Relaxed crystal structures

Li2MoO4 (I-4), relaxed in HSE06:
{"group": "I-4", "cell": {"a": 4.551, "c": 9.141}, "sites": [["Mo", "2a", 0, 0, 0], ["Li", "2b", 0, 0, 0.5], ["Li", "2d", 0, 0.5, 0.75], ["O", "8g", 0.252, 0.198, 0.1071]]}
